Relaxed structures from a DFT study of Bi on Si's site next to Sn on Si's site in Si (Fd-3m)

They can include metastable forms, forms that only their symmetry keeps from distorting, and reference structures, such as a clean host or a free molecule. Many lattices were held, and may come from another functional. Learned potentials proposed many of the starting structures, and made any amorphous part.

A supercell with the defect (1 Bi, 214 Si and 1 Sn atoms, charge +1), relaxed in r2SCAN:
216
Lattice="16.3327 0 0 0 0 16.3327 0 -16.3327 0" pbc="T T T"
Si 11.556 -15.655 0.678
Si 6.13 -15.65 0.683
Si 3.431 -12.901 0.688
Si 8.846 -12.929 0.682
Si 14.294 -12.917 0.678
Si 0.683 -10.204 0.684
Si 6.134 -10.203 0.685
Si 11.566 -10.208 0.682
Si 3.408 -7.494 0.684
Si 8.841 -7.496 0.686
Si 14.288 -7.493 0.684
Si 0.677 -4.812 0.715
Si 6.132 -4.77 0.684
Si 11.538 -4.794 0.689
Si 3.451 -2.041 0.715
Si 8.842 -2.045 0.685
Si 0.836 -15.48 0.849
Si 14.115 -2.202 0.857
Si 4.772 -14.288 2.044
Si 10.206 -14.288 2.044
Si 2.046 -11.559 2.046
Si 7.488 -11.569 2.044
Si 12.927 -11.567 2.044
Si 4.769 -8.849 2.046
Si 10.208 -8.85 2.044
Si 15.652 -8.849 2.046
Si 7.488 -6.13 2.046
Si 12.927 -6.134 2.045
Si 10.198 -3.407 2.047
Si 7.488 -0.68 2.045
Si 15.645 -14.232 2.101
Si 2.047 -6.153 2.069
Si 4.793 -3.408 2.069
Si 15.664 -3.449 2.092
Si 2.086 -0.692 2.09
Si 12.869 -0.673 2.102
Si 8.845 -15.651 3.405
Si 14.294 -15.655 3.416
Si 3.431 -15.645 3.432
Si 0.688 -12.893 3.441
Si 6.129 -12.927 3.406
Si 11.569 -12.93 3.403
Si 3.408 -10.205 3.408
Si 8.847 -10.209 3.405
Si 14.289 -10.207 3.405
Si 0.68 -7.504 3.42
Si 6.125 -7.488 3.406
Si 11.565 -7.491 3.406
Si 3.406 -4.768 3.408
Si 8.843 -4.771 3.409
Si 14.282 -4.794 3.434
Si 11.53 -2.051 3.442
Si 0.679 -2.04 3.42
Si 6.143 -2.042 3.42
Si 2.046 -14.286 4.773
Si 7.488 -14.288 4.764
Si 12.927 -14.288 4.766
Si 4.768 -11.568 4.764
Si 10.208 -11.569 4.763
Si 15.649 -11.55 4.783
Si 2.047 -8.852 4.773
Si 7.487 -8.848 4.764
Si 12.927 -8.85 4.764
Si 4.767 -6.128 4.767
Si 10.207 -6.129 4.765
Si 15.654 -6.143 4.781
Si 2.047 -3.407 4.769
Si 7.492 -3.408 4.773
Si 12.925 -3.407 4.774
Si 4.782 -0.683 4.781
Si 10.188 -0.677 4.784
Si 15.652 -0.68 4.777
Si 11.566 -15.651 6.126
Si 0.683 -15.649 6.129
Si 6.134 -15.648 6.13
Si 3.408 -12.925 6.127
Si 8.847 -12.929 6.124
Si 14.289 -12.928 6.126
Si 0.683 -10.203 6.13
Si 6.126 -10.207 6.126
Si 11.566 -10.209 6.124
Si 3.406 -7.486 6.127
Si 8.845 -7.488 6.126
Si 14.286 -7.496 6.131
Si 0.681 -4.768 6.127
Si 6.125 -4.768 6.127
Si 11.563 -4.771 6.128
Si 3.407 -2.043 6.127
Si 8.841 -2.046 6.131
Si 14.287 -2.045 6.13
Si 4.769 -14.286 7.483
Si 10.208 -14.288 7.483
Si 15.652 -14.287 7.483
Si 2.047 -11.559 7.479
Si 7.487 -11.567 7.484
Si 12.927 -11.568 7.483
Si 15.651 -8.855 7.478
Si 4.767 -8.846 7.486
Si 10.207 -8.848 7.484
Si 2.045 -6.127 7.485
Si 7.485 -6.127 7.486
Si 12.926 -6.13 7.483
Si 4.766 -3.405 7.485
Si 10.199 -3.408 7.48
Si 15.651 -3.407 7.484
Si 2.046 -0.679 7.483
Si 7.494 -0.678 7.478
Si 12.926 -0.68 7.484
Si 3.409 -15.649 8.838
Si 8.841 -15.648 8.838
Si 14.288 -15.65 8.841
Si 0.681 -12.912 8.828
Si 6.126 -12.927 8.845
Si 11.566 -12.927 8.843
Si 3.406 -10.206 8.846
Si 8.846 -10.207 8.845
Si 14.286 -10.203 8.838
Si 0.684 -7.508 8.825
Si 6.124 -7.486 8.847
Si 11.566 -7.488 8.846
Si 3.404 -4.765 8.847
Si 8.844 -4.768 8.847
Si 14.287 -4.77 8.839
Si 0.683 -2.044 8.837
Si 6.146 -2.046 8.825
Si 11.551 -2.042 8.829
Si 2.049 -14.262 10.177
Si 7.489 -14.286 10.202
Si 12.928 -14.288 10.2
Si 4.768 -11.565 10.203
Si 10.208 -11.568 10.204
Si 15.655 -11.552 10.189
Si 2.045 -8.847 10.205
Si 7.486 -8.846 10.205
Si 12.926 -8.849 10.203
Si 15.648 -6.164 10.168
Si 4.764 -6.124 10.208
Si 10.205 -6.128 10.204
Si 2.04 -3.401 10.202
Si 7.487 -3.405 10.205
Si 12.902 -3.408 10.178
Si 4.803 -0.676 10.168
Si 10.191 -0.683 10.19
Si 15.654 -0.682 10.192
Si 0.68 -15.616 11.518
Si 11.539 -15.645 11.54
Si 14.284 -12.901 11.54
Si 0.676 -4.821 11.512
Si 3.459 -2.039 11.513
Si 14.256 -2.041 11.52
Si 6.133 -15.649 11.563
Si 3.407 -12.924 11.565
Si 8.844 -12.925 11.563
Si 0.681 -10.205 11.564
Si 6.125 -10.206 11.565
Si 11.564 -10.206 11.563
Si 3.404 -7.486 11.568
Si 8.844 -7.486 11.565
Si 14.287 -7.494 11.563
Si 6.124 -4.765 11.568
Si 11.563 -4.768 11.565
Si 8.844 -2.043 11.565
Si 15.522 -3.546 12.787
Si 2.188 -0.544 12.784
Si 4.795 -14.262 12.923
Si 10.199 -14.286 12.926
Si 15.667 -14.242 12.885
Si 2.048 -11.562 12.924
Si 7.493 -11.559 12.924
Si 12.925 -11.56 12.926
Si 10.199 -8.853 12.924
Si 4.767 -8.847 12.926
Si 15.651 -8.849 12.925
Si 12.903 -6.154 12.925
Si 2.04 -6.13 12.931
Si 7.487 -6.127 12.926
Si 4.77 -3.401 12.932
Si 10.203 -3.407 12.925
Si 7.488 -0.679 12.925
Si 12.882 -0.692 12.885
Si 14.122 -15.48 14.135
Sn 0.856 -2.21 14.116
Si 3.454 -15.616 14.292
Si 8.842 -15.649 14.288
Si 0.68 -12.911 14.292
Si 6.144 -12.912 14.291
Si 11.531 -12.893 14.284
Si 3.407 -10.205 14.29
Si 8.842 -10.203 14.288
Si 14.287 -10.204 14.288
Si 0.683 -7.495 14.289
Si 6.146 -7.507 14.287
Si 11.551 -7.504 14.291
Si 3.459 -4.82 14.295
Si 8.844 -4.768 14.291
Si 14.257 -4.813 14.294
Si 6.134 -2.044 14.289
Si 11.552 -2.04 14.293
Si 2.087 -14.242 15.637
Si 4.782 -11.552 15.649
Si 10.19 -6.144 15.65
Si 12.88 -3.449 15.64
Si 7.488 -14.287 15.652
Si 12.871 -14.232 15.659
Si 15.652 -11.555 15.652
Si 10.189 -11.55 15.655
Si 7.494 -8.855 15.653
Si 2.046 -8.848 15.653
Si 12.926 -8.849 15.652
Si 4.804 -6.164 15.656
Si 15.653 -6.141 15.651
Si 7.488 -3.407 15.653
Si 4.779 -0.682 15.65
Si 10.195 -0.68 15.652
Bi 15.572 -0.607 15.732
Si 2.184 -3.546 15.782
